Relaxed structures: P63/mmc InSe(0001) on P63/mmc CaIn2P2(0001)

1 cell of InSe(0001) on 1 of CaIn2P2(0001), with [1-210] along [11-20]; the film is strained by +0.2% and +0.2% in the plane and +0.0% along its normal. The learned potential PET-MAD placed the film on the substrate, for up to three pairs of terminations. DFT then relaxed up to 6 Å on each side of the interface, with the rest of the substrate held and the rest of the film rigid, and the same atoms of each slab alone.

The interface (3 Ca, 12 In, 6 P and 6 Se atoms), relaxed in r2SCAN+rVV10:
27
Lattice="4.0356 0 0 -2.0178 3.4949 0 0 0 61.44" pbc="T T F"
In 2.017 1.164 6.71
P 0.001 2.332 7.966
Ca 0.002 0.003 9.694
P 2.018 1.165 11.512
In 0 2.33 12.688
In 0 2.33 15.468
P 2.018 1.165 16.645
Ca 0 0 18.434
P 0 2.33 20.223
In 2.018 1.165 21.399
In 2.018 1.165 24.179
P 0 2.33 25.356
Ca 2.018 3.493 27.14
P 2.021 1.159 28.943
In 0.001 2.326 30.126
Se 1.969 3.49 32.406
In 1.974 1.158 33.762
In 1.982 1.172 36.569
Se 3.999 0.007 37.829
Se 1.982 1.172 40.961
In 3.999 0.007 42.224
In 3.999 0.007 45.019
Se 1.982 1.172 46.281
Se 3.999 0.007 49.414
In 1.981 1.172 50.676
In 1.978 1.181 53.474
Se 3.997 0.016 54.739

The strained slab of P63/mmc InSe(0001) alone (6 In and 6 Se atoms), relaxed in r2SCAN+rVV10:
12
Lattice="4.0356 0 0 -2.0178 3.4949 0 0 0 35.84" pbc="T T F"
Se 3.999 0.002 6.805
In 1.983 1.166 8.07
In 1.973 1.172 10.865
Se 3.991 0.006 12.125
Se 1.974 1.171 15.258
In 3.992 0.006 16.52
In 3.992 0.006 19.315
Se 1.974 1.171 20.578
Se 3.992 0.006 23.71
In 1.974 1.171 24.973
In 1.97 1.18 27.77
Se 3.99 0.015 29.035
